Relaxed structures: amorphous La54Zr32Si14 oxynitride with 43% N

A learned potential made each cell by melting and quenching, and DFT then relaxed it at 0 K.

A cell of the glass, with its volume free (La22N26O34Si6Zr14), relaxed in r2SCAN+rVV10:
102
Lattice="11.7043 0 0 0 11.7043 0 0 0 11.7043" pbc="T T T"
N 7.152 3.021 0.095
N 4.202 6.641 0.192
O 4.411 10.228 0.198
La 9.129 4.501 0.339
La 0.056 8.257 0.731
La 7.043 10.274 0.721
O 8.487 8.324 0.94
N 10.059 2.225 0.995
O 2.293 8.291 1.327
La 6.431 6.711 1.518
O 1.727 5.077 1.637
La 0.438 1.061 1.706
O 6.39 0.556 2.029
Zr 8.161 1.667 2.001
Zr 3.175 6.428 1.956
O 2.685 0.43 2.237
O 5.697 8.892 2.215
La 5.156 3.15 2.28
N 8.324 5.502 2.398
O 11.278 9.943 2.483
La 3.55 10.011 2.527
O 11.499 7.005 2.808
N 4.752 5.508 3.014
La 9.264 7.549 3.016
N 7.286 2.887 3.422
N 9.12 0.682 3.534
La 0.32 4.878 3.618
O 3.036 7.622 3.705
Si 6.335 9.113 3.745
N 7.875 9.802 3.69
Zr 9.896 10.517 3.833
O 0.775 2.425 3.857
Zr 8.077 4.552 4.223
N 4.345 2.346 4.292
O 10.007 4.081 4.376
N 6.528 7.577 4.479
N 5.196 10.189 4.454
La 0.882 8.562 4.649
La 6.74 0.433 4.732
La 2.523 1.108 4.741
Zr 4.508 6.77 4.824
O 2.61 10.301 4.864
La 10.481 1.934 5.139
N 10.026 8.71 5.144
O 11.188 11.369 5.228
O 0.39 5.978 5.678
Si 4.043 9.88 5.688
Zr 4.741 3.524 5.867
O 8.809 6.401 5.921
Zr 8.036 8.475 5.856
N 6.863 4.315 6.114
N 3.712 5.378 6.175
N 4.033 8.314 6.35
O 7.738 10.396 6.616
O 8.705 2.285 6.695
N 5.924 1.881 6.824
O 3.151 2.504 6.91
Zr 10.765 7.149 6.924
N 0.421 8.761 6.884
N 4.103 11.085 6.947
Si 7.218 2.909 7.099
La 10.289 10.397 7.235
O 11.447 2.62 7.286
La 1.522 4.535 7.318
O 7.05 7.768 7.54
Zr 7.569 5.714 7.572
O 9.486 8.399 7.902
Zr 4.331 1.086 7.955
Zr 4.05 6.644 8.021
La 2.141 9.719 8.164
La 5.98 9.651 8.331
Zr 9.79 3.304 8.425
N 5.743 5.804 8.512
O 0.34 6.462 8.512
N 9.558 5.506 8.611
N 7.528 3.451 8.709
O 0.145 11.028 8.869
O 2.967 5.183 9.077
N 3.903 8.433 9.203
O 2.811 0.753 9.326
La 0.633 1.606 9.493
Si 11.057 5.604 9.509
N 11.687 4.028 9.634
O 5.598 0.898 9.691
N 9.598 1.875 9.862
Zr 7.392 1.879 10.207
La 8.716 7.833 10.193
O 7.107 9.472 10.262
Si 0.02 10.419 10.425
La 5.597 4.745 10.487
O 10.539 9.315 10.589
N 1.511 9.622 10.737
O 10.804 6.316 10.992
La 2.064 4.35 11.167
O 7.467 5.968 11.216
Zr 3.411 8.621 11.153
N 11.264 0.105 11.317
Si 9.899 1.12 11.383
La 3.71 0.875 11.471
O 1.598 2.07 11.602
O 8.397 0.418 11.65
O 4.085 3.211 11.688

A cell of the glass, with its volume free (La24N26O35Si6Zr13), relaxed in r2SCAN+rVV10:
104
Lattice="11.7564 0 0 0 11.7564 0 0 0 11.7564" pbc="T T T"
O 0.937 3.458 0.003
O 3.88 3.751 0.093
La 7.785 11.562 0.101
O 6.274 1.549 0.235
N 2.55 6.577 0.17
La 10.716 2.193 0.357
La 5.328 5.836 0.468
O 2.885 0.33 0.651
N 7.922 5.848 0.827
La 7.558 8.257 0.814
O 0.249 0.184 1.053
La 7.789 3.262 1.237
O 0.078 5.915 1.411
Zr 1.266 7.707 1.442
N 1.707 9.759 1.511
La 4.537 1.967 1.558
Si 1.698 11.458 1.629
La 2.252 4.589 1.744
O 8.941 0.955 1.784
Zr 9.811 5.711 1.805
La 4.453 10.1 1.852
La 10.263 10.237 2.137
N 5.607 8.028 2.171
N 9.253 7.809 2.53
N 9.636 3.849 2.551
O 7.866 10.318 2.599
O 4.738 5.25 2.74
O 6.453 2.752 2.977
N 2.34 6.689 3.04
O 2.116 11.706 3.205
N 5.104 0.113 3.327
O 0.337 2.439 3.496
Zr 4.363 7.171 3.529
N 0.093 8.264 3.497
N 3.246 2.771 3.574
Si 10.311 7.578 3.818
La 7.548 0.697 3.868
O 3.465 9.16 3.896
Zr 1.432 9.822 4.067
N 10.553 5.916 4.156
N 11.252 10.838 4.243
La 7.433 8.628 4.314
Si 1.743 2.829 4.392
Zr 10.569 3.776 4.353
Zr 0.921 6.39 4.489
La 5.596 4.153 4.63
Zr 3.867 1.042 4.66
N 1.2 4.372 4.849
O 9.694 1.913 4.889
Zr 11.452 0.918 4.979
O 9.608 8.132 5.197
N 5.476 7.408 5.266
N 1.765 1.593 5.59
O 5.473 1.965 5.559
O 7.738 10.635 5.697
O 7.692 4.465 5.869
La 4.401 9.608 5.978
N 1.754 9.972 6.163
N 0.905 6.908 6.47
La 10.77 9.806 6.501
O 3.896 0.123 6.601
O 10.635 4.101 6.629
La 9.494 6.104 6.782
N 11.474 0.277 6.956
Zr 1.785 0.071 7.152
La 1.057 4.533 7.276
Si 7.67 10.139 7.32
Si 7.117 4.041 7.368
O 5.516 4.561 7.363
Zr 5.69 1.01 7.482
N 8.011 8.451 7.453
O 3.862 8.514 7.828
N 7.324 2.436 7.908
Zr 1.785 8.059 7.897
N 6.171 10.721 7.913
La 6.013 7.137 8.029
O 8.999 10.84 8.106
O 7.826 5.237 8.289
La 9.813 1.38 8.433
O 0.071 9.068 8.608
O 2.254 3.199 8.693
N 2.049 6.336 9.099
O 10.104 6.322 9.239
O 2.224 11.414 9.156
N 4.919 1.428 9.273
La 4.154 4.325 9.393
La 9.487 8.623 9.526
La 4.477 10.441 9.675
Zr 6.776 2.33 10.049
O 11.576 1.242 10.074
N 4.657 6.67 10.064
O 2.661 8.765 10.208
O 7.667 7.392 10.283
La 2.036 1.799 10.435
Si 3.033 7.113 10.362
Zr 8.361 5.469 10.457
N 8.679 1.675 10.566
N 6.638 4.245 10.634
La 0.209 5.712 10.749
La 0.729 10.119 10.682
O 9.943 4.567 11.495
O 11.741 8.078 11.505
O 9.386 9.844 11.563
O 5.777 10.17 11.585

A cell of the glass, with its volume free (La22N26O34Si6Zr14), relaxed in r2SCAN+rVV10:
102
Lattice="11.7415 0 0 0 11.7415 0 0 0 11.7415" pbc="T T T"
O 1.582 11.002 0.057
N 2.025 5.051 0.169
Zr 2.292 9.204 0.242
N 6.984 6.698 0.28
N 4.063 0.926 0.451
O 6.737 3.051 0.471
Zr 10.542 8.162 0.662
O 6.778 10.129 0.7
La 8.804 5.146 0.827
N 0.876 7.812 0.803
La 10.843 0.356 0.852
O 8.321 0.698 1.034
O 4.839 5.344 1.056
La 4.289 3.129 1.462
Zr 5.106 9.317 1.638
Zr 2.77 0.117 1.743
Si 6.104 6.241 1.726
N 10.3 9.908 1.666
O 9.73 7.018 2.083
Zr 7.735 2.282 2.18
N 3.132 9.786 2.172
N 0.804 0.989 2.304
La 2.708 6.476 2.313
N 9.509 3.234 2.357
N 5.126 7.455 2.508
La 8.144 10.544 2.598
La 0.117 3.529 2.823
N 7.101 5.42 2.86
O 2.629 4.279 3.024
O 5.82 2.561 3.222
O 5.885 9.971 3.513
N 3.169 0.861 3.679
O 7.82 0.851 3.722
La 11.453 9.266 3.689
Si 1.388 0.75 3.918
N 1.804 7.968 4.113
La 9.026 6.142 4.177
O 11.269 5.119 4.28
Zr 2.805 9.634 4.476
O 9.624 10.625 4.512
Zr 5.654 7.828 4.574
La 5.412 0.52 4.73
N 1.068 11.007 4.774
N 0.809 2.029 4.899
La 6.343 4.019 4.995
La 2.816 3.298 5.09
La 9.674 1.032 5.214
O 10.362 7.897 5.237
N 7.442 7.682 5.449
O 5.04 6.007 5.504
N 4.304 8.728 5.847
O 4.806 2.579 6.069
La 0.168 6.379 6.084
O 8.149 4.898 6.197
La 8.87 9.342 6.343
O 3.295 11.107 6.271
O 7.553 1.959 6.386
O 1.921 4.835 6.615
Zr 1.365 0.681 6.729
N 5.935 10.862 6.774
O 1.644 7.998 7.002
Si 4.419 10.074 6.959
O 8.978 11.567 7.072
La 3.533 6.608 7.26
La 7.012 6.444 7.44
N 11.353 1.848 7.501
N 2.503 2.139 7.634
La 8.949 3.249 7.825
Zr 7.113 0.364 7.855
O 5.353 4.688 8.05
N 10.912 4.864 7.981
Zr 0.813 3.552 8.068
O 10.846 9.721 8.06
Zr 4.457 2.836 8.165
O 1.223 11.259 8.444
Zr 1.424 9.19 8.477
N 3.721 9.549 8.46
N 8.877 7.78 8.566
O 5.585 1.412 8.901
La 10.405 0.212 9.008
Si 10.226 8.66 9.119
O 11.555 7.652 9.181
O 8.403 1.564 9.282
O 2.125 5.36 9.26
Zr 9.893 5.994 9.309
O 5.111 7.342 9.294
O 8.133 4.993 9.41
O 7.217 10.844 9.541
Si 4.001 8.528 9.8
O 1.234 3.157 10.053
N 2.316 8.113 10.08
La 2.241 0.987 10.18
N 3.921 3.412 10.266
Si 2.453 4.232 10.473
La 5.757 5.075 10.527
La 7.115 8.778 10.591
O 9.916 9.292 10.595
O 11.681 0.975 10.662
Zr 0.982 6.483 10.857
La 6.503 0.755 11.114
N 10.611 6.155 11.212
N 4.447 9.021 11.371

A cell of the glass, with its volume free (La23N25O33Si5Zr13), relaxed in r2SCAN+rVV10:
99
Lattice="11.5479 0 0 0 11.5479 0 0 0 11.5479" pbc="T T T"
La 8.636 0.713 0.447
La 7.213 8.028 0.423
La 2.037 0.661 0.495
Zr 8.103 3.985 0.588
Zr 2.125 4.812 0.641
N 9.759 2.918 0.674
O 4.834 8.69 0.826
Zr 10.996 9.589 0.851
O 1.315 2.923 1.016
O 8.525 5.99 1.001
O 9.023 9.952 1.062
O 6.326 0.179 1.166
N 4.158 4.924 1.216
La 5.146 2.077 1.361
Zr 10.575 5.881 1.529
Zr 3.565 7.254 1.796
N 10.676 7.795 2.098
N 7.084 3.224 2.274
N 1.647 6.19 2.406
N 3.167 0.433 2.624
La 11.113 2.268 2.612
N 7.244 8.754 2.695
N 0.304 10.23 2.708
La 5.185 10.222 2.666
O 9.288 0.644 2.824
O 10.863 4.488 2.957
N 2.789 8.741 3.025
Zr 8.671 10.141 3.161
La 5.591 4.834 3.305
N 5.153 7.125 3.286
Zr 0.725 7.882 3.344
Zr 2.059 10.498 3.775
Si 6.652 7.728 3.922
O 7.173 11.147 4.146
La 7.797 1.927 4.316
O 3.685 3.902 4.354
La 1.424 4.812 4.425
N 7.687 6.44 4.446
O 0.808 2.655 4.626
La 3.191 1.633 4.685
O 9.407 9.104 4.72
O 5.556 1.733 4.973
N 11.424 6.678 5
O 3.974 10.636 5.062
O 6.226 8.649 5.26
La 3.93 7.834 5.435
Zr 9.505 7.194 5.475
O 1.378 0.207 5.612
N 1.492 8.994 5.563
O 7.377 3.942 5.706
Si 7.272 5.596 5.909
La 10.918 10.402 5.903
O 9.756 0.846 6.011
La 6 11.008 6.182
N 5.656 5.863 6.423
O 2.347 6.062 6.424
La 4.944 3.577 6.524
Zr 0.835 7.494 6.702
La 0.193 2.178 6.941
N 8.471 6.104 7.072
O 10.464 8.161 7.099
O 2.547 3.26 7.222
La 2.667 10.623 7.361
O 7.198 1.373 7.558
N 4.246 8.85 7.648
O 7.7 9.928 7.7
O 4.173 0.823 7.823
La 6.374 7.714 7.905
Zr 9.032 0.604 8.035
O 0.05 4.396 8.038
O 11.134 11.118 8.247
Zr 1.867 5.069 8.254
La 7.944 3.734 8.351
N 9.754 2.333 8.58
O 5.202 3.289 8.769
N 1.084 6.968 8.865
La 9.994 6.771 9.136
Zr 3.08 2.269 9.155
N 1.208 1.424 9.27
Si 7.737 9.905 9.367
La 5.911 0.889 9.63
Si 0.502 11.406 9.632
O 1.87 10.405 9.668
O 8.42 8.469 9.819
N 8.3 11.394 9.847
O 6.173 9.783 9.894
N 2.632 4.236 10.01
O 8.926 4.828 10.04
O 5.72 6.955 10.051
La 3.878 8.765 10.149
La 11.146 3.286 10.335
La 4.973 4.866 10.488
Si 1.066 7.039 10.617
N 3.948 1.454 10.865
O 0.01 8.291 10.909
O 6.831 2.838 10.953
N 11.366 11.386 11.215
N 0.191 5.643 11.283
N 2.629 7.053 11.332

A cell of the glass, with its volume free (La22N26O34Si6Zr14), relaxed in r2SCAN+rVV10:
102
Lattice="11.7622 0 0 0 11.7622 0 0 0 11.7622" pbc="T T T"
O 0.675 8.82 0.001
O 0.555 4.707 0.245
O 3.06 6.024 0.207
Zr 1.023 6.705 0.266
La 0.07 0.951 0.449
O 10.557 6.696 0.4
N 9.158 1.436 0.758
N 4.097 9.002 1.018
Zr 5.919 1.27 1.11
N 1.982 2.547 1.089
La 6.505 8.896 1.103
N 9.13 4.356 1.235
Si 3.084 1.294 1.289
N 2.239 11.524 1.251
O 5.689 6.585 1.367
O 10.798 10.677 1.396
Si 9.963 5.765 1.64
Zr 8.873 11.32 1.723
O 6.81 2.923 1.808
Zr 3.694 7.184 1.827
O 6.624 11.365 2.02
N 1.635 7.379 2.143
Zr 0.806 3.802 2.245
O 8.888 6.809 2.344
La 1.057 9.725 2.317
N 4.335 1.375 2.485
Zr 9.36 2.527 2.606
N 8.35 9.465 2.661
N 11.354 2.258 2.804
La 7.063 5.323 2.823
O 11.109 5.475 2.792
O 8.775 0.674 3.499
O 3.848 6.734 3.87
Zr 9.255 8.194 3.936
N 5.402 9.159 3.883
O 8.374 3.546 4.103
N 1.628 4.004 4.076
Zr 6.995 10.378 4.091
La 3.801 11.338 4.068
La 6.046 2.424 4.196
La 1.077 6.575 4.261
O 1.437 11.392 4.343
O 11.22 8.414 4.406
Si 4.325 8.106 4.694
O 2.855 8.897 4.704
La 0.73 1.794 4.944
N 5.76 4.821 4.885
N 8.195 6.792 5.148
N 6.276 0.223 5.177
O 8.558 9.762 5.349
N 4.049 2.026 5.632
La 3.494 4.39 5.583
La 9.619 4.714 5.801
La 8.702 0.625 6.098
O 4.935 7.616 6.144
O 10.494 2.454 6.205
Zr 6.577 6.133 6.214
La 1.359 9.89 6.238
O 1.812 5.86 6.311
Zr 5.018 0.789 6.903
O 7.705 4.539 7.008
N 3.673 10.963 6.978
La 9.409 8.417 7.227
N 0.496 0.204 7.496
O 10.243 6.234 7.478
O 7.079 1.305 7.652
N 11.435 9.313 7.927
O 2.3 8.137 8.019
N 9.546 11.54 8.131
Zr 1.863 6.028 8.295
La 4.467 9.202 8.276
O 6.578 6.69 8.427
O 7.245 9.246 8.383
Si 11.11 10.959 8.363
La 11.003 2.273 8.521
La 6.508 3.37 8.654
N 4.486 1.806 8.819
O 0.54 4.301 8.77
La 2.383 0.453 8.894
N 3.541 5.17 8.99
Si 7.277 7.889 9.296
Zr 1.05 8.897 9.557
La 10.41 5.609 9.687
O 8.866 7.663 9.674
La 7.696 11.431 9.654
O 9.26 3.336 9.822
N 0.699 6.873 9.919
N 2.68 10.055 9.885
O 11.457 10.788 10.03
N 5.273 11.067 10.111
Si 5.098 1.038 10.218
O 0.846 1.82 10.163
O 6.343 8.064 10.604
La 2.217 3.672 10.667
O 6.769 4.483 10.741
La 5.1 6.025 10.66
N 6.625 1.684 10.785
La 10.161 9.014 11.422
Zr 8.176 3.148 11.533
N 4.061 1.157 11.598
Zr 3.643 10.583 11.562
O 8.293 10.308 11.681

A cell of the glass, with its volume free (La22N24O33Si6Zr12), relaxed in r2SCAN+rVV10:
97
Lattice="11.45 0 0 0 11.45 0 0 0 11.45" pbc="T T T"
O 10.387 1.149 0.103
N 6.094 0.461 0.201
O 6.29 3.516 0.235
Zr 8.179 4.688 0.187
O 9.928 5.826 0.272
Si 3.072 5.352 0.553
N 4.708 6.034 0.643
La 4.062 1.585 0.774
O 7.824 7.743 0.762
La 0.629 2.924 0.899
N 1.823 0.645 0.993
N 2.177 6.685 1.182
Zr 0.133 6.699 1.373
N 3.024 3.903 1.518
N 9.209 10.788 1.535
Si 9.642 0.992 1.554
O 8.298 1.968 1.605
La 1.391 9.788 1.733
O 7.496 5.502 2.267
Si 7.496 7.226 2.282
La 6.748 11.309 2.336
La 5.36 4.172 2.379
O 0.024 4.901 2.356
Zr 4.057 7.365 2.471
O 10.675 1.633 2.652
N 6.027 7.875 2.773
N 5.154 1.494 2.904
N 0.006 7.773 3.033
O 3.095 9.064 3.126
O 8.584 7.49 3.484
La 9.71 9.658 3.718
La 1.995 4.499 3.775
O 0.423 10.382 3.847
N 3.95 6.059 3.983
La 8.811 2.702 4.107
N 8.25 0.448 4.331
Si 4.586 2.089 4.406
La 0.918 1.139 4.549
N 2.909 2.394 4.459
La 10.434 6.015 4.496
N 5.609 3.542 4.769
N 11.028 3.463 4.937
La 6.597 6.133 4.918
La 1.684 8.394 4.913
O 1.254 6.078 5.62
O 4.994 1.153 5.815
La 5.044 9.798 5.925
O 8.609 6.032 6.019
O 10.912 7.896 6.14
O 9.432 10.066 6.114
O 6.383 7.955 6.181
O 1.929 10.982 6.18
Zr 8.404 0.469 6.331
N 7.97 2.567 6.54
O 3.429 8.051 6.517
Si 11.206 2.995 6.564
La 3.732 5.72 6.556
N 10.509 1.284 6.738
Zr 6.024 2.923 6.733
O 1.313 2.535 7.017
La 8.345 8.388 7.236
La 0 10.322 7.179
O 7.002 10.582 7.182
O 6.161 4.877 7.309
La 3.202 1.148 7.43
Zr 0.196 6.582 7.57
N 11.021 4.263 7.795
N 3.659 3.548 7.942
O 4.271 10.273 7.93
La 8.531 4.74 8.076
O 2.03 5.937 8.177
O 9.764 6.812 8.618
N 0.753 8.344 8.613
Zr 1.788 3.905 8.717
O 6.152 2.197 9.03
La 3.258 8.335 8.964
La 10.316 1.887 9.186
O 4.92 6.725 9.249
La 5.942 10.814 9.469
La 5.097 4.424 9.66
N 11.235 10.772 9.65
O 8.413 0.405 9.783
O 8.293 9.088 9.806
O 3.517 0.593 9.875
Si 0.422 9.164 10.046
N 1.08 2.366 10.059
N 7.505 5.951 10.204
N 8.791 3.36 10.29
Zr 1.645 0.374 10.474
O 2.728 4.801 10.478
Zr 9.201 7.334 10.5
O 5.03 9.019 10.628
Zr 7.267 1.909 10.742
O 1.883 9.596 10.738
Zr 9.492 10.494 10.898
Zr 5.9 7.295 10.973
N 10.841 8.548 11.281
